Relaxed point defects in MgHg3Se4 (P-43m)

Each is one defect in a periodic cell, named by the atoms that it adds and removes. Nearby atoms may have rearranged, and its site needn't be the most stable one. Unless it was free, the lattice is the bulk crystal's, which may come from another functional.

One interstitial Mn atom (Hg18Mg6MnSe24, charge +3, atomic moments summing to 3.8 μB), relaxed in r2SCAN+rVV10:
49
Lattice="-6.0885 -6.0885 6.0885 -6.0885 6.0885 6.0885 -6.0885 0 -12.1769" pbc="T T T"
Se -7.628 1.448 -7.612
Hg -9.114 -2.976 -6.097
Mg -12.1 0.023 -6.112
Mg -6.151 0.025 -6.087
Hg -9.097 3.013 -6.099
Se -13.537 -1.572 -4.703
Se -10.665 -4.733 -4.607
Se -7.537 -1.529 -4.617
Se -10.617 1.46 -4.6
Hg -11.978 3.258 -3.356
Hg -9.011 -0.023 -3.057
Hg -3.201 0.018 -3.103
Hg -5.842 2.886 -2.894
Hg -12.293 -2.92 -2.828
Se -10.571 -1.501 -1.52
Se -4.687 -1.465 -1.547
Se -16.711 -1.302 -1.462
Se -13.701 1.307 -1.469
Se -7.576 1.533 -1.499
Se -10.795 4.514 -1.401
Hg -8.985 -2.962 0.045
Mn -15.211 0.015 0.014
Mg -11.974 -0.013 -0.013
Mg -0.187 0.027 -0.004
Mg -6.064 0.054 -0.022
Hg -9.052 3.082 0.05
Se -10.697 -4.534 1.348
Se -4.542 1.543 1.434
Se -1.601 -1.468 1.494
Se -7.466 -1.437 1.513
Se -13.681 -1.336 1.485
Se -10.58 1.474 1.479
Se -7.576 4.711 1.5
Hg -6.344 2.83 2.78
Hg -12.123 2.96 2.967
Hg -6.119 -3.121 3.055
Hg -9.013 0.017 3.052
Hg -3.193 -0.018 3.06
Hg -15.261 -0.033 3.386
Se -7.657 -4.632 4.528
Se -4.633 -1.548 4.605
Se -10.673 -1.389 4.566
Se -13.613 1.522 4.613
Se -7.531 1.534 4.675
Hg -9.129 -2.997 5.956
Hg -9.195 3.126 5.976
Mg -12.156 0.026 6.083
Se -10.688 1.544 7.516
Hg -9.086 -0.043 8.751

One interstitial Mn atom (Hg18Mg6MnSe24, charge +1, atomic moments summing to 3.8 μB), relaxed in r2SCAN+rVV10:
49
Lattice="-6.0885 -6.0885 6.0885 -6.0885 6.0885 6.0885 -6.0885 0 -12.1769" pbc="T T T"
Se -7.583 1.423 -7.465
Se -10.679 4.549 -7.509
Hg -9.847 -2.395 -6.615
Mg -6.037 -0.077 -6.052
Hg -9.173 3.007 -5.979
Mg -12.119 6.024 -6.006
Mn -8.399 -3.866 -5.16
Se -7.486 -1.628 -4.567
Se -10.645 -4.646 -4.497
Se -13.609 -1.48 -4.531
Se -10.674 1.408 -4.501
Se -4.594 1.38 -4.517
Se -13.581 4.53 -4.505
Hg -9.004 -0.074 -3.019
Hg -2.924 -0.041 -2.983
Hg -6.014 2.991 -2.957
Hg -12.234 -3.08 -2.909
Hg -15.158 -0.063 -2.89
Hg -12.095 2.976 -2.89
Se -10.609 -1.553 -1.511
Se -4.61 -1.427 -1.45
Se -10.608 4.619 -1.466
Se -7.561 1.474 -1.448
Se -13.6 1.431 -1.279
Hg -9.221 -3.18 0.026
Mg -12.017 -0.115 0.027
Hg -9.085 3.073 0.043
Mg -6.096 0.006 0.052
Se -7.626 -1.55 1.404
Se -4.572 1.568 1.411
Se -13.559 -1.562 1.49
Se -10.619 1.457 1.494
Se -7.494 4.588 1.528
Hg -6.254 -3.216 2.95
Hg -2.904 0.142 2.887
Hg -8.979 0.007 3.031
Hg -15.052 -0.073 3.071
Hg -6.061 2.961 3.089
Hg -12.031 2.933 3.169
Se -5.135 -0.947 4.089
Se -10.654 -1.415 4.565
Se -7.545 -4.626 4.744
Se -13.595 1.439 4.697
Se -7.687 1.616 4.676
Hg -9.113 -2.9 6.064
Mg -12.075 -0.02 6.172
Mg -6.217 0.15 6.154
Hg -9.229 3.162 6.188
Se -10.597 1.449 7.686

One interstitial Mn atom (Hg18Mg6MnSe24, charge -1, atomic moments summing to 3.8 μB), loosely relaxed in r2SCAN+rVV10:
49
Lattice="-6.0885 -6.0885 6.0885 -6.0885 6.0885 6.0885 -6.0885 0 -12.1769" pbc="T T T"
Mg -6.106 0.024 -12.115
Hg -9.001 0.022 -9.223
Se -10.631 -1.439 -7.631
Se -7.567 1.545 -7.574
Mg -5.727 0.121 -6.381
Mg -12.115 0.016 -6.144
Hg -9.226 3.134 -6.052
Hg -9.093 -2.962 -6.043
Se -7.3 -1.35 -5
Se -10.743 -4.481 -4.571
Se -10.766 1.546 -4.609
Se -13.56 4.512 -4.554
Se -4.796 1.564 -4.397
Hg -8.821 0.138 -3.52
Hg -3.118 -0.085 -3.223
Hg -12.408 -2.91 -3.076
Hg -12.203 2.96 -2.652
Mn -9.185 -3.817 -2.594
Hg -6.673 -2.963 -2.63
Hg -6.2 3.006 -2.628
Se -10.493 4.688 -1.904
Se -10.323 -1.606 -1.794
Se -4.654 -1.496 -1.53
Se -13.712 1.272 -1.411
Se -7.781 1.393 -1.379
Se -8.503 -5.303 -0.716
Mg -11.84 -0.178 -0.269
Mg -6.073 0.011 -0.038
Hg -9.434 3.205 -0.033
Hg -9.028 -2.988 0.426
Se -13.218 -1.793 1.193
Se -10.876 1.546 1.388
Se -4.607 1.493 1.488
Se -7.574 4.401 1.566
Se -7.498 -1.343 1.65
Hg -13.896 0.479 2.255
Hg -9.286 0.216 2.913
Hg -6.128 -3.087 3.223
Hg -6.115 2.916 3.185
Se -7.67 -4.678 4.623
Se -10.745 -1.326 4.648
Se -7.675 1.431 4.681
Hg -9.193 -3.017 6.042
Hg -9.144 3.184 6.094
Mg -12.332 -0.023 6.207
Se -7.641 -1.363 7.475
Se -10.818 1.587 7.522
Hg -9.258 0.092 9.017
Se -10.733 -1.421 10.678

One interstitial Mn atom (Hg18Mg6MnSe24, charge -3, atomic moments summing to 3.8 μB), relaxed in r2SCAN+rVV10:
49
Lattice="-6.0885 -6.0885 6.0885 -6.0885 6.0885 6.0885 -6.0885 0 -12.1769" pbc="T T T"
Se -7.56 1.238 -7.693
Hg -8.255 -2.585 -7.049
Hg -9.127 2.815 -6.303
Mg -6.095 -0.055 -6.004
Mg -12.258 -0.007 -5.988
Se -10.614 -4.389 -5.238
Se -7.66 -1.485 -4.573
Se -10.792 1.682 -4.639
Se -13.563 -1.647 -4.511
Se -4.747 1.56 -4.528
Hg -13.921 1.021 -3.674
Hg -12.105 -3.607 -3.294
Hg -9.361 0.025 -3.213
Hg -3.102 -0.022 -3.219
Hg -6.253 -3.063 -3.038
Hg -12.58 3.4 -3.008
Hg -6.232 2.962 -2.63
Se -10.699 -1.72 -1.689
Se -16.55 -1.338 -1.619
Se -4.703 -1.41 -1.545
Se -7.805 1.325 -1.375
Se -10.659 4.673 -1.432
Se -7.411 -4.517 -1.142
Se -13.916 0.708 -0.906
Mg -6.141 0.01 0.023
Hg -9.246 -2.991 0.077
Mg -11.92 -0.339 0.058
Hg -9.245 3.082 0.063
Mn -15.279 -0.306 0.766
Se -1.616 -1.183 1.108
Se -13.45 -1.887 1.394
Se -7.609 -1.457 1.51
Se -10.771 1.43 1.543
Se -4.839 1.639 1.478
Se -7.539 4.493 1.571
Hg -3.292 -0.023 2.835
Hg -6.048 -3.001 3.056
Hg -9.176 -0.006 3.077
Hg -15.01 0.207 3.261
Hg -6.098 3.104 3.496
Se -7.724 -4.532 4.42
Se -4.697 -1.362 4.609
Se -10.692 -1.484 4.72
Se -7.716 1.464 4.717
Mg -6.105 -5.979 5.737
Hg -9.397 3.083 6.139
Hg -9.066 -3.088 6.225
Mg -12.09 -0.039 6.319
Se -10.619 1.428 7.775

One interstitial Mn atom (Hg18Mg6MnSe24, charge +5, atomic moments summing to 3.7 μB), relaxed in r2SCAN+rVV10:
49
Lattice="-6.0885 -6.0885 6.0885 -6.0885 6.0885 6.0885 -6.0885 0 -12.1769" pbc="T T T"
Se -7.621 1.407 -7.646
Hg -9.144 -2.859 -6.082
Mg -6.142 0.002 -6.103
Hg -9.137 2.83 -6.078
Mg -12.151 0.007 -6.041
Se -10.666 -4.763 -4.723
Se -13.596 -1.562 -4.613
Se -7.521 -1.51 -4.584
Se -10.662 1.413 -4.505
Hg -11.984 3.308 -3.393
Hg -3.197 0.008 -3.056
Hg -8.949 0 -3.003
Hg -5.772 2.797 -2.789
Hg -12.386 -2.784 -2.667
Se -10.522 -1.503 -1.474
Se -4.729 -1.463 -1.535
Se -7.602 1.576 -1.423
Se -10.778 4.526 -1.442
Se -16.726 -1.32 -1.313
Se -13.71 1.318 -1.325
Mn -15.23 0.019 0.026
Mg -11.884 0.017 0.04
Mg -6.096 0.049 0.013
Mg -0.312 0.019 -0.002
Hg -8.998 -2.995 0.133
Hg -9.065 3.185 0.092
Se -10.724 -4.559 1.379
Se -13.731 -1.326 1.356
Se -4.582 1.581 1.435
Se -1.675 -1.502 1.514
Se -10.534 1.531 1.535
Se -7.466 -1.47 1.556
Se -7.557 4.736 1.561
Hg -6.41 2.779 2.812
Hg -3.257 0.005 3.032
Hg -12.182 2.921 2.991
Hg -6.089 -3.17 3.111
Hg -8.995 0.011 3.063
Hg -15.258 -0.023 3.31
Se -7.739 -4.569 4.565
Se -4.684 -1.504 4.615
Se -10.713 -1.349 4.557
Se -13.667 1.516 4.633
Se -7.565 1.53 4.731
Hg -9.189 -2.911 6.003
Hg -9.276 3.107 5.972
Mg -12.175 0.05 6.109
Se -10.681 1.522 7.572
Hg -9.114 -0.03 8.905

One interstitial Mn atom (Hg18Mg6MnSe24, charge -2, atomic moments summing to 3.1 μB), relaxed in r2SCAN+rVV10:
49
Lattice="-6.0885 -6.0885 6.0885 -6.0885 6.0885 6.0885 -6.0885 0 -12.1769" pbc="T T T"
Mg -6.214 -0.005 -12.005
Hg -8.95 -0.014 -8.996
Se -7.599 1.722 -7.572
Se -10.506 -1.556 -7.419
Mg -5.485 0.391 -6.607
Hg -9.354 3.049 -6.057
Hg -8.995 -3.04 -5.528
Se -6.988 -1.062 -5.133
Se -10.792 1.482 -4.542
Se -11.172 -5.105 -3.852
Hg -8.673 0.145 -3.61
Hg -12.375 -2.817 -3.283
Hg -3.171 -0.015 -3.218
Mn -9.232 -3.761 -2.977
Hg -6.745 -2.829 -2.875
Hg -6.183 2.976 -2.713
Hg -12.264 3.05 -2.719
Se -10.256 -1.598 -1.888
Se -10.395 4.562 -1.847
Se -4.695 -1.509 -1.568
Se -13.665 1.311 -1.395
Se -7.72 1.389 -1.372
Se -8.503 -5.14 -0.97
Mg -11.85 -0.275 -0.372
Mg -5.999 0.062 -0.024
Hg -9.548 3.035 0.023
Hg -8.71 -2.916 0.347
Se -13.259 -1.857 1.118
Se -10.93 1.359 1.434
Se -7.691 4.418 1.534
Se -10.69 -4.323 1.609
Se -4.566 1.474 1.587
Se -7.358 -1.275 1.725
Hg -14.093 0.388 2.021
Hg -9.257 0.17 2.99
Hg -6.108 3.044 3.129
Hg -6.011 -3.048 3.328
Se -7.657 -4.659 4.656
Se -10.787 -1.339 4.674
Se -7.63 1.484 4.656
Mg -6.002 0.018 6.003
Hg -9.249 -3.055 6.064
Mg -12.456 -0.047 6.15
Hg -9.301 3.057 6.082
Se -7.716 -1.29 7.403
Se -10.922 1.496 7.554
Se -7.667 4.436 7.62
Hg -9.226 0.152 9.113
Se -10.789 -1.35 10.741

One interstitial Mn atom (Hg18Mg6MnSe24, atomic moments summing to 4.5 μB), relaxed in r2SCAN+rVV10:
49
Lattice="-6.0885 -6.0885 6.0885 -6.0885 6.0885 6.0885 -6.0885 0 -12.1769" pbc="T T T"
Hg -9.045 0.061 -9.181
Se -7.548 1.414 -7.476
Se -10.661 4.543 -7.508
Hg -10.014 -2.19 -6.79
Mg -6.069 -0.122 -6.017
Hg -9.14 2.988 -5.999
Mg -12.113 6.005 -5.992
Mn -8.532 -3.737 -5.358
Se -13.552 -1.466 -4.568
Se -7.426 -1.667 -4.474
Se -10.648 1.383 -4.524
Se -4.62 1.362 -4.51
Se -13.584 4.533 -4.475
Se -10.62 -4.766 -4.448
Hg -12.183 -3.133 -2.999
Hg -9.014 -0.13 -3.01
Hg -2.931 -0.023 -2.973
Hg -15.116 -0.077 -2.902
Hg -12.076 2.959 -2.907
Hg -6.013 2.972 -2.909
Se -10.647 -1.583 -1.503
Se -7.568 1.441 -1.423
Se -10.618 4.58 -1.421
Se -4.584 -1.339 -1.333
Se -13.529 1.366 -1.307
Hg -9.239 -3.248 -0.022
Mg -12.009 -0.133 0.076
Hg -9.113 3.007 0.073
Mg -6.117 0.047 0.18
Se -7.688 -1.619 1.357
Se -4.496 1.649 1.382
Se -13.552 -1.597 1.515
Se -7.525 4.571 1.541
Se -10.649 1.456 1.565
Hg -6.137 -3.13 3.039
Hg -8.926 0.003 3.001
Hg -15.033 -0.122 3.118
Hg -6.043 2.949 3.075
Hg -11.956 3.021 3.278
Se -5.415 -0.655 3.748
Se -10.65 -1.387 4.552
Se -7.498 -4.628 4.727
Se -13.562 1.418 4.691
Se -7.719 1.659 4.695
Hg -9.066 -2.867 6.011
Mg -6.163 0.136 6.081
Mg -12.093 -0.046 6.192
Hg -9.236 3.147 6.238
Se -10.615 1.424 7.711

One interstitial Mn atom (Hg18Mg6MnSe24, charge +2, atomic moments summing to 4.6 μB), relaxed in r2SCAN+rVV10:
49
Lattice="-6.0885 -6.0885 6.0885 -6.0885 6.0885 6.0885 -6.0885 0 -12.1769" pbc="T T T"
Se -7.57 1.425 -7.654
Hg -9.114 -2.879 -6.12
Mg -12.153 0.02 -6.1
Mg -6.092 0.023 -6.105
Hg -9.113 2.874 -6.111
Se -10.685 -4.627 -4.652
Se -7.499 -1.494 -4.611
Se -10.684 1.449 -4.569
Hg -12.059 3.19 -3.181
Hg -9.033 -0.014 -3.078
Hg -3.138 0.021 -3.076
Hg -12.264 -2.906 -2.899
Hg -5.899 2.95 -2.914
Se -10.583 -1.488 -1.511
Se -4.642 -1.461 -1.509
Se -16.766 -1.449 -1.456
Se -13.648 1.449 -1.484
Se -7.574 1.523 -1.5
Se -10.699 4.577 -1.437
Hg -9.029 -3.029 0.009
Mn -15.211 0.013 -0.017
Mg -12.019 0.005 -0.03
Mg -6.08 0.044 -0.018
Mg -0.135 0.003 -0.003
Hg -9.058 3.075 0.044
Se -10.692 -4.553 1.405
Se -13.648 -1.452 1.417
Se -4.591 1.546 1.446
Se -7.495 -1.477 1.474
Se -1.555 -1.506 1.476
Se -10.618 1.494 1.473
Se -7.564 4.69 1.498
Hg -6.243 2.947 2.92
Hg -9.022 0.02 2.989
Hg -3.133 -0.012 2.981
Hg -12.118 2.991 3.024
Hg -6.115 -3.099 3.064
Hg -15.227 -0.025 3.17
Se -7.633 -4.615 4.572
Se -4.642 -1.475 4.572
Se -10.658 -1.385 4.56
Se -13.631 1.486 4.581
Se -7.564 1.511 4.643
Hg -9.153 -3.006 6.003
Hg -9.203 3.058 6.031
Mg -12.162 0.018 6.072
Se -7.525 -1.523 7.508
Se -10.703 1.502 7.558
Hg -9.114 -0.028 8.945

One interstitial Mn atom (Hg18Mg6MnSe24, charge +4, atomic moments summing to 3 μB), relaxed in r2SCAN+rVV10:
49
Lattice="-6.0885 -6.0885 6.0885 -6.0885 6.0885 6.0885 -6.0885 0 -12.1769" pbc="T T T"
Se -7.599 1.424 -7.677
Hg -9.116 -2.851 -6.111
Mg -12.125 0.028 -6.08
Mg -6.12 0.031 -6.124
Hg -9.114 2.851 -6.117
Se -10.643 -4.748 -4.728
Se -13.586 -1.543 -4.668
Se -7.479 -1.522 -4.628
Se -10.64 1.435 -4.545
Hg -11.963 3.325 -3.402
Hg -8.942 -0.02 -3.068
Hg -3.214 0.008 -3.092
Hg -5.736 2.821 -2.82
Hg -12.358 -2.776 -2.74
Se -10.501 -1.504 -1.526
Se -4.689 -1.471 -1.533
Se -7.565 1.551 -1.492
Se -13.702 1.316 -1.367
Se -10.755 4.537 -1.448
Se -16.712 -1.311 -1.331
Hg -8.952 -3.023 0.042
Mn -15.213 0.032 0.008
Mg -11.868 0.005 -0.022
Mg -6.074 0.049 -0.018
Mg -0.288 0.022 0.007
Hg -9.048 3.113 0.039
Se -10.692 -4.539 1.342
Se -13.705 -1.325 1.323
Se -4.57 1.556 1.439
Se -7.47 -1.459 1.498
Se -1.66 -1.492 1.504
Se -10.53 1.493 1.493
Se -7.579 4.73 1.505
Hg -6.409 2.813 2.756
Hg -6.143 -3.143 3.035
Hg -12.091 2.953 2.976
Hg -8.972 0.008 3.053
Hg -3.246 -0.021 3.05
Hg -15.233 -0.043 3.291
Se -7.694 -4.609 4.531
Se -4.692 -1.538 4.599
Se -10.662 -1.37 4.558
Se -13.608 1.495 4.565
Se -7.532 1.537 4.688
Hg -9.151 -2.985 5.983
Hg -9.239 3.076 5.977
Mg -12.158 0.024 6.078
Se -10.689 1.508 7.555
Hg -9.114 -0.05 8.863
